Relaxed structures from a DFT study of these cases:
- a 2-atom Ni cluster on Co(0001)
- a single Ni adatom on Co(0001)
- a 3-atom Ni cluster on Co(0001)
- a 4-atom Ni cluster on Co(0001)
- a 5-atom Ni cluster on Co(0001)
- a 6-atom Ni cluster on Co(0001)

They can include metastable forms and reference structures, such as a clean host or a free molecule. Learned potentials proposed many of the starting structures, and made any amorphous part.

A slab (Co64Ni, net moment 112 μB), relaxed in RPBE with the first 32 atoms held:
65
Lattice="10.0624 0 0 5.0312 8.7143 0 0 0 25.014" pbc="T T F"
Co 0 0 2.042
Co 2.516 0 2.042
Co 5.031 0 2.042
Co 7.547 0 2.042
Co 1.258 2.179 2.042
Co 3.773 2.179 2.042
Co 6.289 2.179 2.042
Co 8.804 2.179 2.042
Co 2.516 4.357 2.042
Co 5.031 4.357 2.042
Co 7.547 4.357 2.042
Co 10.062 4.357 2.042
Co 3.773 6.536 2.042
Co 6.289 6.536 2.042
Co 8.804 6.536 2.042
Co 11.32 6.536 2.042
Co 2.516 1.452 4.087
Co 5.031 1.452 4.087
Co 7.547 1.452 4.087
Co 10.062 1.452 4.087
Co 3.773 3.631 4.087
Co 6.289 3.631 4.087
Co 8.804 3.631 4.087
Co 11.32 3.631 4.087
Co 5.031 5.81 4.087
Co 7.547 5.81 4.087
Co 10.062 5.81 4.087
Co 12.578 5.81 4.087
Co 6.289 7.988 4.087
Co 8.804 7.988 4.087
Co 11.32 7.988 4.087
Co 13.836 7.988 4.087
Co 2.517 0.001 6.173
Co 7.547 0.001 6.173
Co 10.063 0.003 6.18
Co 3.772 2.18 6.17
Co 6.292 2.18 6.17
Co 8.81 2.179 6.171
Co 11.316 2.178 6.171
Co 5.032 4.357 6.173
Co 7.549 4.362 6.171
Co 10.063 4.358 6.193
Co 12.576 4.362 6.171
Co 6.292 6.535 6.18
Co 8.802 6.532 6.171
Co 11.323 6.532 6.171
Co 13.834 6.535 6.18
Co 10.063 8.712 6.17
Co 2.52 1.45 8.13
Co 5.032 1.453 8.127
Co 7.543 1.45 8.129
Co 3.777 3.629 8.129
Co 6.285 3.629 8.129
Co 5.032 5.806 8.136
Co 6.292 7.99 8.136
Co 8.805 7.993 8.13
Co 11.32 7.993 8.129
Co 13.833 7.99 8.136
Co 10.063 1.456 8.155
Co 8.76 3.605 8.165
Co 11.365 3.605 8.165
Co 7.55 5.808 8.156
Co 12.575 5.808 8.155
Co 10.062 5.862 8.165
Ni 10.063 4.357 9.926

A slab (Co64Ni, net moment 118 μB), relaxed in r2SCAN+rVV10 with the first 32 atoms held:
65
Lattice="9.8556 0 0 4.9278 8.5352 0 0 0 24.5" pbc="T T F"
Co 0 0 2
Co 2.464 0 2
Co 4.928 0 2
Co 7.392 0 2
Co 1.232 2.134 2
Co 3.695 2.134 2
Co 6.16 2.134 2
Co 8.623 2.134 2
Co 2.464 4.268 2
Co 4.928 4.268 2
Co 7.392 4.268 2
Co 9.855 4.268 2
Co 3.695 6.402 2
Co 6.16 6.402 2
Co 8.623 6.402 2
Co 11.087 6.402 2
Co 2.464 1.422 4.003
Co 4.928 1.422 4.003
Co 7.392 1.422 4.003
Co 9.855 1.422 4.003
Co 3.695 3.556 4.003
Co 6.16 3.556 4.003
Co 8.623 3.556 4.003
Co 11.087 3.556 4.003
Co 4.928 5.691 4.003
Co 7.392 5.691 4.003
Co 9.855 5.691 4.003
Co 12.32 5.691 4.003
Co 6.16 7.824 4.003
Co 8.623 7.824 4.003
Co 11.087 7.824 4.003
Co 13.552 7.824 4.003
Co 0 0 6.075
Co 2.464 0 6.068
Co 7.392 0 6.068
Co 3.693 2.135 6.066
Co 6.162 2.135 6.066
Co 8.628 2.13 6.069
Co 11.084 2.13 6.069
Co 4.928 4.268 6.067
Co 7.391 4.273 6.069
Co 9.856 4.268 6.074
Co 12.321 4.273 6.069
Co 3.696 6.402 6.076
Co 6.16 6.402 6.075
Co 8.618 6.4 6.069
Co 11.093 6.4 6.069
Co 9.856 8.532 6.066
Co 2.467 1.42 7.991
Co 4.928 1.423 7.985
Co 7.388 1.42 7.991
Co 9.856 1.436 8.022
Co 8.589 3.536 8.012
Co 11.123 3.536 8.012
Co 3.7 3.555 7.991
Co 6.156 3.555 7.991
Co 4.928 5.691 7.996
Co 7.404 5.684 8.022
Co 9.856 5.731 8.012
Co 12.308 5.684 8.022
Co 6.159 7.824 7.996
Co 8.623 7.829 7.991
Co 11.088 7.829 7.991
Co 13.552 7.824 7.996
Ni 9.856 4.268 9.744

A slab (Co64Ni2, net moment 112.9 μB), relaxed in RPBE with the first 32 atoms held:
66
Lattice="10.0624 0 0 5.0312 8.7143 0 0 0 25.014" pbc="T T F"
Co 0 0 2.042
Co 2.516 0 2.042
Co 5.031 0 2.042
Co 7.547 0 2.042
Co 1.258 2.179 2.042
Co 3.773 2.179 2.042
Co 6.289 2.179 2.042
Co 8.804 2.179 2.042
Co 2.516 4.357 2.042
Co 5.031 4.357 2.042
Co 7.547 4.357 2.042
Co 10.062 4.357 2.042
Co 3.773 6.536 2.042
Co 6.289 6.536 2.042
Co 8.804 6.536 2.042
Co 11.32 6.536 2.042
Co 2.516 1.452 4.087
Co 5.031 1.452 4.087
Co 7.547 1.452 4.087
Co 10.062 1.452 4.087
Co 3.773 3.631 4.087
Co 6.289 3.631 4.087
Co 8.804 3.631 4.087
Co 11.32 3.631 4.087
Co 5.031 5.81 4.087
Co 7.547 5.81 4.087
Co 10.062 5.81 4.087
Co 12.578 5.81 4.087
Co 6.289 7.988 4.087
Co 8.804 7.988 4.087
Co 11.32 7.988 4.087
Co 13.836 7.988 4.087
Co 2.518 0 6.172
Co 5.037 0.004 6.184
Co 1.26 2.179 6.163
Co 3.782 2.177 6.171
Co 6.286 2.181 6.174
Co 8.804 2.178 6.164
Co 2.521 4.36 6.155
Co 5.028 4.355 6.18
Co 7.544 4.362 6.166
Co 10.063 4.359 6.163
Co 6.293 6.538 6.161
Co 8.806 6.538 6.172
Co 11.323 6.544 6.171
Co 13.833 6.534 6.181
Co 5.034 8.71 6.166
Co 12.578 8.711 6.174
Co 2.513 1.452 8.128
Co 7.549 1.454 8.131
Co 10.061 1.453 8.124
Co 8.804 3.63 8.124
Co 11.309 3.624 8.119
Co 7.557 5.808 8.136
Co 10.06 5.807 8.128
Co 6.293 7.998 8.136
Co 8.813 7.993 8.135
Co 5.039 1.466 8.165
Co 3.721 3.601 8.171
Co 6.321 3.625 8.167
Co 5.082 5.839 8.16
Co 12.526 5.779 8.171
Co 11.335 7.988 8.165
Co 13.847 8.018 8.167
Ni 4.95 4.347 9.977
Ni 13.786 6.468 9.978

A slab (Co64Ni2, net moment 119 μB), relaxed in r2SCAN+rVV10 with the first 32 atoms held:
66
Lattice="9.8556 0 0 4.9278 8.5352 0 0 0 24.5" pbc="T T F"
Co 0 0 2
Co 2.464 0 2
Co 4.928 0 2
Co 7.392 0 2
Co 1.232 2.134 2
Co 3.695 2.134 2
Co 6.16 2.134 2
Co 8.623 2.134 2
Co 2.464 4.268 2
Co 4.928 4.268 2
Co 7.392 4.268 2
Co 9.855 4.268 2
Co 3.695 6.402 2
Co 6.16 6.402 2
Co 8.623 6.402 2
Co 11.087 6.402 2
Co 2.464 1.422 4.003
Co 4.928 1.422 4.003
Co 7.392 1.422 4.003
Co 9.855 1.422 4.003
Co 3.695 3.556 4.003
Co 6.16 3.556 4.003
Co 8.623 3.556 4.003
Co 11.087 3.556 4.003
Co 4.928 5.691 4.003
Co 7.392 5.691 4.003
Co 9.855 5.691 4.003
Co 12.32 5.691 4.003
Co 6.16 7.824 4.003
Co 8.623 7.824 4.003
Co 11.087 7.824 4.003
Co 13.552 7.824 4.003
Co 4.932 0.003 6.082
Co 1.234 2.132 6.065
Co 3.704 2.126 6.073
Co 6.156 2.134 6.074
Co 8.62 2.132 6.065
Co 2.465 4.268 6.058
Co 4.922 4.264 6.076
Co 7.39 4.27 6.069
Co 9.855 4.27 6.065
Co 6.164 6.404 6.058
Co 8.624 6.404 6.074
Co 11.084 6.412 6.073
Co 13.546 6.398 6.076
Co 4.929 8.532 6.069
Co 7.394 8.534 6.074
Co 12.318 8.532 6.075
Co 2.46 1.419 7.993
Co 4.938 1.436 8.029
Co 7.39 1.422 7.995
Co 9.853 1.426 7.989
Co 3.647 3.535 8.02
Co 11.073 3.548 7.985
Co 6.191 3.559 8.027
Co 8.625 3.552 7.989
Co 4.974 5.717 7.997
Co 7.398 5.686 8.001
Co 9.85 5.688 7.994
Co 12.277 5.658 8.02
Co 6.159 7.832 8
Co 8.633 7.83 7.998
Co 11.104 7.826 8.029
Co 13.569 7.849 8.027
Ni 4.838 4.259 9.796
Ni 13.5 6.327 9.796

A slab (Co64Ni3, net moment 114.1 μB), relaxed in RPBE with the first 32 atoms held:
67
Lattice="10.0624 0 0 5.0312 8.7143 0 0 0 25.014" pbc="T T F"
Co 0 0 2.042
Co 2.516 0 2.042
Co 5.031 0 2.042
Co 7.547 0 2.042
Co 1.258 2.179 2.042
Co 3.773 2.179 2.042
Co 6.289 2.179 2.042
Co 8.804 2.179 2.042
Co 2.516 4.357 2.042
Co 5.031 4.357 2.042
Co 7.547 4.357 2.042
Co 10.062 4.357 2.042
Co 3.773 6.536 2.042
Co 6.289 6.536 2.042
Co 8.804 6.536 2.042
Co 11.32 6.536 2.042
Co 2.516 1.452 4.087
Co 5.031 1.452 4.087
Co 7.547 1.452 4.087
Co 10.062 1.452 4.087
Co 3.773 3.631 4.087
Co 6.289 3.631 4.087
Co 8.804 3.631 4.087
Co 11.32 3.631 4.087
Co 5.031 5.81 4.087
Co 7.547 5.81 4.087
Co 10.062 5.81 4.087
Co 12.578 5.81 4.087
Co 6.289 7.988 4.087
Co 8.804 7.988 4.087
Co 11.32 7.988 4.087
Co 13.836 7.988 4.087
Co 2.516 0.001 6.18
Co 5.033 0.001 6.179
Co 1.263 2.179 6.166
Co 3.774 2.172 6.164
Co 6.286 2.18 6.167
Co 8.806 2.179 6.165
Co 2.52 4.36 6.173
Co 5.028 4.36 6.174
Co 7.545 4.361 6.167
Co 10.066 4.361 6.167
Co 3.774 6.532 6.174
Co 6.296 6.54 6.165
Co 8.806 6.535 6.18
Co 11.315 6.54 6.165
Co 5.034 8.711 6.167
Co 12.577 8.711 6.167
Co 2.506 1.457 8.146
Co 5.043 1.457 8.146
Co 7.549 1.454 8.128
Co 10.062 1.454 8.128
Co 8.806 3.63 8.128
Co 7.55 5.799 8.146
Co 10.061 5.799 8.146
Co 6.281 7.996 8.146
Co 8.806 7.989 8.137
Co 11.33 7.996 8.146
Co 3.774 3.568 8.172
Co 6.314 3.618 8.157
Co 11.297 3.618 8.156
Co 5.087 5.842 8.172
Co 12.524 5.842 8.172
Co 13.837 8.016 8.157
Ni 2.553 4.379 10.031
Ni 4.995 4.379 10.031
Ni 3.774 6.493 10.032

A slab (Co64Ni3, net moment 120.2 μB), relaxed in r2SCAN+rVV10 with the first 32 atoms held:
67
Lattice="9.8556 0 0 4.9278 8.5352 0 0 0 24.5" pbc="T T F"
Co 0 0 2
Co 2.464 0 2
Co 4.928 0 2
Co 7.392 0 2
Co 1.232 2.134 2
Co 3.695 2.134 2
Co 6.16 2.134 2
Co 8.623 2.134 2
Co 2.464 4.268 2
Co 4.928 4.268 2
Co 7.392 4.268 2
Co 9.855 4.268 2
Co 3.695 6.402 2
Co 6.16 6.402 2
Co 8.623 6.402 2
Co 11.087 6.402 2
Co 2.464 1.422 4.003
Co 4.928 1.422 4.003
Co 7.392 1.422 4.003
Co 9.855 1.422 4.003
Co 3.695 3.556 4.003
Co 6.16 3.556 4.003
Co 8.623 3.556 4.003
Co 11.087 3.556 4.003
Co 4.928 5.691 4.003
Co 7.392 5.691 4.003
Co 9.855 5.691 4.003
Co 12.32 5.691 4.003
Co 6.16 7.824 4.003
Co 8.623 7.824 4.003
Co 11.087 7.824 4.003
Co 13.552 7.824 4.003
Co 2.462 0.001 6.082
Co 4.93 0.001 6.082
Co 1.234 2.133 6.07
Co 3.696 2.123 6.065
Co 6.158 2.133 6.07
Co 8.624 2.134 6.07
Co 2.471 4.272 6.066
Co 4.922 4.272 6.066
Co 7.391 4.27 6.07
Co 9.856 4.27 6.07
Co 3.696 6.394 6.066
Co 6.17 6.407 6.065
Co 8.624 6.399 6.082
Co 11.078 6.407 6.065
Co 4.93 8.534 6.07
Co 12.318 8.534 6.07
Co 2.453 1.427 8.012
Co 4.939 1.427 8.012
Co 7.394 1.424 7.998
Co 9.854 1.424 7.998
Co 3.696 3.506 8.007
Co 6.176 3.547 8.015
Co 11.072 3.547 8.015
Co 8.624 3.555 7.998
Co 4.972 5.716 8.008
Co 7.394 5.679 8.012
Co 9.854 5.679 8.012
Co 12.276 5.716 8.008
Co 6.151 7.832 8.012
Co 8.624 7.824 8
Co 11.097 7.832 8.012
Co 13.552 7.843 8.015
Ni 2.512 4.295 9.869
Ni 4.881 4.295 9.869
Ni 3.696 6.347 9.869

A slab (Co64Ni4, net moment 115.1 μB), relaxed in RPBE with the first 32 atoms held:
68
Lattice="10.0624 0 0 5.0312 8.7143 0 0 0 25.014" pbc="T T F"
Co 0 0 2.042
Co 2.516 0 2.042
Co 5.031 0 2.042
Co 7.547 0 2.042
Co 1.258 2.179 2.042
Co 3.773 2.179 2.042
Co 6.289 2.179 2.042
Co 8.804 2.179 2.042
Co 2.516 4.357 2.042
Co 5.031 4.357 2.042
Co 7.547 4.357 2.042
Co 10.062 4.357 2.042
Co 3.773 6.536 2.042
Co 6.289 6.536 2.042
Co 8.804 6.536 2.042
Co 11.32 6.536 2.042
Co 2.516 1.452 4.087
Co 5.031 1.452 4.087
Co 7.547 1.452 4.087
Co 10.062 1.452 4.087
Co 3.773 3.631 4.087
Co 6.289 3.631 4.087
Co 8.804 3.631 4.087
Co 11.32 3.631 4.087
Co 5.031 5.81 4.087
Co 7.547 5.81 4.087
Co 10.062 5.81 4.087
Co 12.578 5.81 4.087
Co 6.289 7.988 4.087
Co 8.804 7.988 4.087
Co 11.32 7.988 4.087
Co 13.836 7.988 4.087
Co 0.007 0.006 6.167
Co 2.516 0.005 6.19
Co 5.026 0.006 6.166
Co 1.263 2.178 6.181
Co 3.77 2.179 6.182
Co 6.289 2.174 6.166
Co 8.807 2.174 6.166
Co 2.517 4.348 6.168
Co 5.027 4.36 6.158
Co 7.548 4.359 6.162
Co 10.068 4.36 6.157
Co 3.778 6.538 6.162
Co 6.288 6.543 6.17
Co 8.807 6.543 6.17
Co 11.318 6.538 6.161
Co 12.579 8.708 6.176
Co 5.043 1.462 8.149
Co 10.052 1.462 8.149
Co 6.294 3.628 8.12
Co 8.801 3.629 8.12
Co 7.548 5.81 8.128
Co 12.578 5.797 8.131
Co 2.516 1.472 8.175
Co 7.548 1.468 8.163
Co 3.816 3.62 8.176
Co 11.277 3.62 8.174
Co 5.063 5.794 8.166
Co 10.031 5.794 8.164
Co 6.289 7.987 8.152
Co 8.805 7.988 8.152
Co 11.262 8.006 8.168
Co 13.894 8.006 8.17
Ni 2.513 4.349 10.027
Ni 12.575 8.627 10.027
Ni 11.351 6.504 10.058
Ni 13.8 6.504 10.06

A slab (Co64Ni4, net moment 114.5 μB), relaxed in RPBE with the first 32 atoms held:
68
Lattice="10.0624 0 0 5.0312 8.7143 0 0 0 25.014" pbc="T T F"
Co 0 0 2.042
Co 2.516 0 2.042
Co 5.031 0 2.042
Co 7.547 0 2.042
Co 1.258 2.179 2.042
Co 3.773 2.179 2.042
Co 6.289 2.179 2.042
Co 8.804 2.179 2.042
Co 2.516 4.357 2.042
Co 5.031 4.357 2.042
Co 7.547 4.357 2.042
Co 10.062 4.357 2.042
Co 3.773 6.536 2.042
Co 6.289 6.536 2.042
Co 8.804 6.536 2.042
Co 11.32 6.536 2.042
Co 2.516 1.452 4.087
Co 5.031 1.452 4.087
Co 7.547 1.452 4.087
Co 10.062 1.452 4.087
Co 3.773 3.631 4.087
Co 6.289 3.631 4.087
Co 8.804 3.631 4.087
Co 11.32 3.631 4.087
Co 5.031 5.81 4.087
Co 7.547 5.81 4.087
Co 10.062 5.81 4.087
Co 12.578 5.81 4.087
Co 6.289 7.988 4.087
Co 8.804 7.988 4.087
Co 11.32 7.988 4.087
Co 13.836 7.988 4.087
Co 2.516 0.001 6.186
Co 5.032 0.001 6.186
Co 1.264 2.179 6.17
Co 3.774 2.168 6.161
Co 6.284 2.178 6.17
Co 8.806 2.179 6.171
Co 2.517 4.358 6.174
Co 5.032 4.358 6.174
Co 7.545 4.363 6.171
Co 10.066 4.363 6.17
Co 3.774 6.536 6.174
Co 6.299 6.542 6.161
Co 8.805 6.536 6.186
Co 11.311 6.542 6.161
Co 5.035 8.71 6.171
Co 12.575 8.711 6.171
Co 2.505 1.458 8.148
Co 5.043 1.458 8.148
Co 7.549 1.454 8.133
Co 10.062 1.454 8.132
Co 3.774 3.569 8.146
Co 8.805 3.63 8.132
Co 5.086 5.841 8.146
Co 7.548 5.798 8.147
Co 10.062 5.798 8.148
Co 12.524 5.841 8.147
Co 6.279 7.995 8.147
Co 8.805 7.988 8.139
Co 11.331 7.995 8.148
Co 6.315 3.617 8.166
Co 11.296 3.617 8.165
Co 13.836 8.018 8.166
Ni 2.567 4.386 10.048
Ni 4.98 4.386 10.048
Ni 3.773 6.477 10.048
Ni 3.774 5.083 11.945

A slab (Co64Ni4, net moment 114.3 μB), relaxed in RPBE with the first 32 atoms held:
68
Lattice="10.0624 0 0 5.0312 8.7143 0 0 0 25.014" pbc="T T F"
Co 0 0 2.042
Co 2.516 0 2.042
Co 5.031 0 2.042
Co 7.547 0 2.042
Co 1.258 2.179 2.042
Co 3.773 2.179 2.042
Co 6.289 2.179 2.042
Co 8.804 2.179 2.042
Co 2.516 4.357 2.042
Co 5.031 4.357 2.042
Co 7.547 4.357 2.042
Co 10.062 4.357 2.042
Co 3.773 6.536 2.042
Co 6.289 6.536 2.042
Co 8.804 6.536 2.042
Co 11.32 6.536 2.042
Co 2.516 1.452 4.087
Co 5.031 1.452 4.087
Co 7.547 1.452 4.087
Co 10.062 1.452 4.087
Co 3.773 3.631 4.087
Co 6.289 3.631 4.087
Co 8.804 3.631 4.087
Co 11.32 3.631 4.087
Co 5.031 5.81 4.087
Co 7.547 5.81 4.087
Co 10.062 5.81 4.087
Co 12.578 5.81 4.087
Co 6.289 7.988 4.087
Co 8.804 7.988 4.087
Co 11.32 7.988 4.087
Co 13.836 7.988 4.087
Co 2.517 0.001 6.199
Co 1.266 2.175 6.174
Co 3.768 2.175 6.174
Co 6.287 2.178 6.167
Co 8.809 2.178 6.167
Co 2.517 4.344 6.166
Co 5.024 4.362 6.158
Co 7.548 4.362 6.167
Co 10.072 4.362 6.158
Co 3.786 6.543 6.166
Co 6.29 6.545 6.175
Co 8.805 6.545 6.174
Co 11.309 6.544 6.166
Co 5.04 8.711 6.174
Co 10.056 8.712 6.175
Co 12.579 8.706 6.158
Co 5.036 1.455 8.131
Co 7.548 1.458 8.12
Co 10.06 1.455 8.131
Co 6.294 3.629 8.12
Co 8.801 3.629 8.12
Co 7.548 5.806 8.131
Co 12.579 5.81 8.108
Co 2.516 1.467 8.168
Co 3.808 3.609 8.167
Co 11.288 3.609 8.168
Co 5.068 5.792 8.168
Co 10.027 5.792 8.167
Co 6.277 7.981 8.168
Co 8.818 7.981 8.168
Co 11.318 8.028 8.168
Co 13.839 8.029 8.167
Ni 12.579 4.373 10.019
Ni 11.333 6.528 10.019
Ni 13.822 6.529 10.019
Ni 12.578 5.81 11.862

A slab (Co64Ni4, net moment 120.9 μB), relaxed in r2SCAN+rVV10 with the first 32 atoms held:
68
Lattice="9.8556 0 0 4.9278 8.5352 0 0 0 24.5" pbc="T T F"
Co 0 0 2
Co 2.464 0 2
Co 4.928 0 2
Co 7.392 0 2
Co 1.232 2.134 2
Co 3.695 2.134 2
Co 6.16 2.134 2
Co 8.623 2.134 2
Co 2.464 4.268 2
Co 4.928 4.268 2
Co 7.392 4.268 2
Co 9.855 4.268 2
Co 3.695 6.402 2
Co 6.16 6.402 2
Co 8.623 6.402 2
Co 11.087 6.402 2
Co 2.464 1.422 4.003
Co 4.928 1.422 4.003
Co 7.392 1.422 4.003
Co 9.855 1.422 4.003
Co 3.695 3.556 4.003
Co 6.16 3.556 4.003
Co 8.623 3.556 4.003
Co 11.087 3.556 4.003
Co 4.928 5.691 4.003
Co 7.392 5.691 4.003
Co 9.855 5.691 4.003
Co 12.32 5.691 4.003
Co 6.16 7.824 4.003
Co 8.623 7.824 4.003
Co 11.087 7.824 4.003
Co 13.552 7.824 4.003
Co 0.01 0.009 6.067
Co 2.464 0.004 6.092
Co 4.918 0.009 6.067
Co 1.235 2.132 6.085
Co 3.693 2.132 6.086
Co 6.159 2.13 6.069
Co 8.625 2.13 6.069
Co 2.464 4.253 6.067
Co 4.929 4.268 6.064
Co 7.392 4.269 6.066
Co 9.855 4.268 6.064
Co 3.701 6.403 6.054
Co 6.161 6.408 6.075
Co 8.623 6.408 6.075
Co 11.084 6.403 6.054
Co 12.32 8.527 6.064
Co 2.464 1.442 8.043
Co 4.938 1.428 8.017
Co 7.392 1.427 8.02
Co 9.846 1.428 8.017
Co 6.166 3.55 7.99
Co 3.739 3.556 8.035
Co 8.618 3.55 7.99
Co 11.045 3.556 8.034
Co 4.947 5.675 8.028
Co 7.392 5.687 8
Co 9.838 5.675 8.028
Co 12.32 5.692 7.955
Co 6.164 7.822 8.019
Co 8.621 7.822 8.02
Co 11.046 7.836 8.001
Co 13.594 7.836 8.001
Ni 12.319 4.293 9.847
Ni 11.115 6.385 9.898
Ni 13.524 6.385 9.899
Ni 12.319 8.429 9.867

A slab (Co64Ni4, net moment 120.3 μB), relaxed in r2SCAN+rVV10 with the first 32 atoms held:
68
Lattice="9.8556 0 0 4.9278 8.5352 0 0 0 24.5" pbc="T T F"
Co 0 0 2
Co 2.464 0 2
Co 4.928 0 2
Co 7.392 0 2
Co 1.232 2.134 2
Co 3.695 2.134 2
Co 6.16 2.134 2
Co 8.623 2.134 2
Co 2.464 4.268 2
Co 4.928 4.268 2
Co 7.392 4.268 2
Co 9.855 4.268 2
Co 3.695 6.402 2
Co 6.16 6.402 2
Co 8.623 6.402 2
Co 11.087 6.402 2
Co 2.464 1.422 4.003
Co 4.928 1.422 4.003
Co 7.392 1.422 4.003
Co 9.855 1.422 4.003
Co 3.695 3.556 4.003
Co 6.16 3.556 4.003
Co 8.623 3.556 4.003
Co 11.087 3.556 4.003
Co 4.928 5.691 4.003
Co 7.392 5.691 4.003
Co 9.855 5.691 4.003
Co 12.32 5.691 4.003
Co 6.16 7.824 4.003
Co 8.623 7.824 4.003
Co 11.087 7.824 4.003
Co 13.552 7.824 4.003
Co 2.464 0.001 6.085
Co 4.928 0 6.084
Co 1.236 2.131 6.067
Co 3.696 2.118 6.054
Co 6.156 2.131 6.067
Co 8.624 2.134 6.072
Co 2.467 4.27 6.067
Co 4.925 4.27 6.067
Co 7.393 4.273 6.067
Co 9.855 4.273 6.067
Co 3.696 6.398 6.067
Co 6.174 6.41 6.054
Co 8.624 6.401 6.085
Co 11.074 6.41 6.054
Co 4.933 8.534 6.067
Co 12.316 8.534 6.067
Co 2.451 1.429 8.012
Co 4.941 1.429 8.012
Co 7.393 1.423 8.001
Co 9.855 1.423 8.001
Co 3.696 3.5 7.992
Co 6.182 3.544 8.009
Co 11.066 3.544 8.009
Co 8.624 3.555 8.001
Co 4.977 5.719 7.992
Co 7.394 5.676 8.012
Co 9.854 5.676 8.012
Co 12.271 5.718 7.992
Co 6.149 7.833 8.012
Co 8.624 7.824 8.004
Co 11.099 7.833 8.012
Co 13.552 7.85 8.009
Ni 2.521 4.3 9.875
Ni 4.872 4.3 9.875
Ni 3.696 6.336 9.875
Ni 3.696 4.979 11.719

A slab (Co64Ni5, net moment 116 μB), relaxed in RPBE with the first 32 atoms held:
69
Lattice="10.0624 0 0 5.0312 8.7143 0 0 0 25.014" pbc="T T F"
Co 0 0 2.042
Co 2.516 0 2.042
Co 5.031 0 2.042
Co 7.547 0 2.042
Co 1.258 2.179 2.042
Co 3.773 2.179 2.042
Co 6.289 2.179 2.042
Co 8.804 2.179 2.042
Co 2.516 4.357 2.042
Co 5.031 4.357 2.042
Co 7.547 4.357 2.042
Co 10.062 4.357 2.042
Co 3.773 6.536 2.042
Co 6.289 6.536 2.042
Co 8.804 6.536 2.042
Co 11.32 6.536 2.042
Co 2.516 1.452 4.087
Co 5.031 1.452 4.087
Co 7.547 1.452 4.087
Co 10.062 1.452 4.087
Co 3.773 3.631 4.087
Co 6.289 3.631 4.087
Co 8.804 3.631 4.087
Co 11.32 3.631 4.087
Co 5.031 5.81 4.087
Co 7.547 5.81 4.087
Co 10.062 5.81 4.087
Co 12.578 5.81 4.087
Co 6.289 7.988 4.087
Co 8.804 7.988 4.087
Co 11.32 7.988 4.087
Co 13.836 7.988 4.087
Co 2.513 0.004 6.174
Co 5.032 0.008 6.169
Co 7.552 0.004 6.174
Co 1.262 2.182 6.166
Co 3.781 2.181 6.173
Co 6.283 2.181 6.173
Co 8.802 2.182 6.166
Co 2.518 4.354 6.179
Co 5.032 4.355 6.185
Co 7.546 4.354 6.179
Co 10.064 4.353 6.158
Co 3.773 6.528 6.164
Co 6.292 6.528 6.164
Co 8.802 6.538 6.166
Co 11.325 6.537 6.165
Co 5.032 8.711 6.163
Co 10.063 1.456 8.148
Co 5.032 5.807 8.139
Co 7.559 5.812 8.147
Co 10.063 5.814 8.121
Co 12.567 5.811 8.146
Co 5.032 1.43 8.167
Co 2.56 1.486 8.173
Co 7.504 1.486 8.171
Co 3.765 3.631 8.154
Co 6.298 3.631 8.154
Co 8.817 3.662 8.175
Co 11.309 3.661 8.175
Co 6.28 7.931 8.17
Co 13.845 7.931 8.17
Co 8.825 7.98 8.158
Co 11.3 7.979 8.157
Ni 2.453 0.033 10.035
Ni 7.61 0.035 10.035
Ni 10.062 0.018 10.096
Ni 8.827 2.154 10.075
Ni 11.298 2.152 10.076

A slab (Co64Ni5, net moment 115.8 μB), relaxed in RPBE with the first 32 atoms held:
69
Lattice="10.0624 0 0 5.0312 8.7143 0 0 0 25.014" pbc="T T F"
Co 0 0 2.042
Co 2.516 0 2.042
Co 5.031 0 2.042
Co 7.547 0 2.042
Co 1.258 2.179 2.042
Co 3.773 2.179 2.042
Co 6.289 2.179 2.042
Co 8.804 2.179 2.042
Co 2.516 4.357 2.042
Co 5.031 4.357 2.042
Co 7.547 4.357 2.042
Co 10.062 4.357 2.042
Co 3.773 6.536 2.042
Co 6.289 6.536 2.042
Co 8.804 6.536 2.042
Co 11.32 6.536 2.042
Co 2.516 1.452 4.087
Co 5.031 1.452 4.087
Co 7.547 1.452 4.087
Co 10.062 1.452 4.087
Co 3.773 3.631 4.087
Co 6.289 3.631 4.087
Co 8.804 3.631 4.087
Co 11.32 3.631 4.087
Co 5.031 5.81 4.087
Co 7.547 5.81 4.087
Co 10.062 5.81 4.087
Co 12.578 5.81 4.087
Co 6.289 7.988 4.087
Co 8.804 7.988 4.087
Co 11.32 7.988 4.087
Co 13.836 7.988 4.087
Co 5.02 0.01 6.147
Co 6.276 2.187 6.146
Co 12.587 8.711 6.131
Co 0.002 0.004 6.182
Co 2.517 0.002 6.178
Co 1.26 2.182 6.186
Co 3.764 2.186 6.174
Co 8.826 2.191 6.163
Co 2.516 4.357 6.186
Co 5.032 4.359 6.178
Co 7.553 4.351 6.186
Co 10.058 4.362 6.205
Co 3.773 6.535 6.182
Co 6.295 6.535 6.174
Co 8.815 6.537 6.186
Co 11.323 6.514 6.162
Co 7.571 1.463 8.058
Co 5.038 5.806 8.147
Co 7.555 5.806 8.139
Co 6.297 7.987 8.147
Co 11.323 7.963 8.058
Co 2.514 1.446 8.152
Co 10.078 1.442 8.205
Co 5.008 1.468 8.161
Co 3.779 3.638 8.152
Co 6.285 3.644 8.185
Co 8.803 3.623 8.19
Co 11.324 3.63 8.153
Co 10.07 5.818 8.189
Co 12.596 5.804 8.205
Co 8.793 7.988 8.185
Co 13.866 7.973 8.193
Ni 8.531 0.816 10.087
Ni 6.447 2.02 10.056
Ni 12.367 7.456 10.087
Ni 10.281 8.659 10.056
Ni 6.875 0.39 11.777
